Relaxed surfaces of SbNaMgO4 (Pbcn)

Miller indices refer to the conventional cell with roughly a = 5.5 Å, b = 11.5 Å, c = 5.3 Å. A slab's termination, or an adsorbate's site, needn't be the most stable one. Unless it was free, the lattice is the bulk crystal's, which may come from another functional.

A (110) slab (12 Mg, 12 Na, 48 O and 12 Sb atoms), relaxed in r2SCAN:
84
Lattice="5.257 0 0 0 12.7398 0 0 0 28.6808" pbc="T T F"
Na 3.672 2.17 7.496
Na 4.213 8.54 7.496
O 4.822 6.367 7.563
O 3.064 12.737 7.563
O 2.179 4.939 8.168
O 0.45 11.308 8.168
Mg 1.399 0.443 8.587
Mg 1.23 6.813 8.587
O 4.828 3.626 8.742
O 3.057 9.996 8.742
Sb 3.914 5.482 9.001
Sb 3.972 11.852 9.001
O 2.154 2.211 9.265
O 0.475 8.581 9.265
O 4.861 0.784 9.56
O 3.025 7.154 9.56
Sb 1.29 3.899 9.736
Sb 1.338 10.269 9.736
O 0.357 5.686 10.09
O 2.272 12.056 10.09
Mg 3.96 2.421 10.46
O 3.022 4.456 10.55
Mg 3.925 8.791 10.46
O 4.864 10.825 10.55
Na 1.365 0.92 11.259
Na 1.263 7.29 11.259
O 0.469 3.183 11.362
O 2.16 9.553 11.362
O 3.099 2.162 12.349
O 4.786 8.531 12.349
Na 3.948 4.465 12.512
Na 3.938 10.835 12.512
O 0.407 0.889 13.158
O 2.221 7.259 13.158
Mg 1.311 2.959 13.262
Mg 1.317 9.329 13.262
O 4.853 6.002 13.742
O 3.033 12.372 13.742
Sb 3.942 1.463 13.968
Sb 3.944 7.833 13.968
O 2.158 4.579 14.234
O 0.471 10.949 14.234
O 4.786 3.161 14.447
O 3.099 9.531 14.447
Sb 1.313 6.277 14.713
Sb 1.315 12.647 14.713
O 2.224 1.738 14.939
O 0.404 8.108 14.939
Mg 3.94 4.782 15.419
Mg 3.946 11.151 15.419
O 4.85 0.481 15.523
O 3.036 6.851 15.523
Na 1.319 3.275 16.169
Na 1.309 9.645 16.169
O 0.471 5.579 16.332
O 2.158 11.949 16.332
O 3.097 4.557 17.319
O 4.788 10.927 17.319
Na 3.892 0.45 17.421
Na 3.994 6.82 17.421
O 0.393 3.285 18.131
O 2.235 9.655 18.131
Mg 1.332 5.32 18.221
Mg 1.297 11.69 18.221
O 2.985 2.055 18.591
O 4.9 8.424 18.591
Sb 3.919 3.841 18.945
Sb 3.967 10.211 18.945
O 0.396 0.586 19.121
O 2.232 6.956 19.121
O 4.782 5.53 19.416
O 3.103 11.9 19.416
Sb 1.285 2.258 19.679
Sb 1.343 8.628 19.679
O 2.2 4.114 19.939
O 0.429 10.484 19.939
Mg 3.858 0.927 20.094
Mg 4.027 7.297 20.094
O 4.807 2.802 20.513
O 3.078 9.172 20.513
O 2.193 1.374 21.118
O 0.435 7.743 21.118
Na 1.044 5.57 21.185
Na 1.585 11.94 21.185

A (100) slab (8 Mg, 8 Na, 32 O and 8 Sb atoms), relaxed in r2SCAN:
56
Lattice="5.257 0 0 0 11.504 0 0 0 25.3516" pbc="T T F"
O 0.422 3.498 7.63
O 3.106 5.002 7.635
O 0.478 6.502 7.635
O 3.05 8.006 7.63
Na 1.12 1.632 8.518
Na 3.748 9.872 8.518
Sb 1.356 4.882 8.56
Sb 3.984 6.622 8.56
Mg 4.038 3.534 8.762
Mg 1.409 7.97 8.762
O 4.935 5.151 9.676
O 2.306 6.353 9.676
O 2.22 3.545 9.767
O 4.848 7.959 9.767
O 4.789 2.228 10.136
O 2.16 9.276 10.136
O 2.235 0.643 10.15
O 4.864 10.861 10.15
Sb 3.916 0.868 11.214
Sb 1.288 10.636 11.214
Mg 1.295 2.569 11.301
Mg 3.923 8.935 11.301
Na 3.901 4.281 11.372
Na 1.272 7.223 11.372
O 0.399 0.694 12.185
O 3.028 10.81 12.185
O 3.067 2.162 12.419
O 0.438 9.342 12.419
O 0.438 3.59 12.933
O 3.067 7.914 12.933
O 3.028 5.058 13.167
O 0.399 6.446 13.167
Na 1.272 1.471 13.98
Na 3.901 10.033 13.98
Mg 3.923 3.183 14.051
Sb 1.288 4.884 14.137
Sb 3.916 6.62 14.137
Mg 1.295 8.321 14.051
O 2.16 3.524 15.215
O 4.864 5.109 15.201
O 2.235 6.395 15.201
O 4.789 7.98 15.215
O 4.848 2.207 15.584
O 2.22 9.297 15.584
O 2.306 0.601 15.675
O 4.935 10.903 15.675
Mg 1.409 2.218 16.59
Mg 4.038 9.286 16.59
Sb 3.984 0.87 16.791
Na 3.748 4.12 16.834
Na 1.12 7.384 16.834
Sb 1.356 10.634 16.791
O 0.478 0.75 17.716
O 3.05 2.254 17.721
O 0.422 9.25 17.721
O 3.106 10.754 17.716
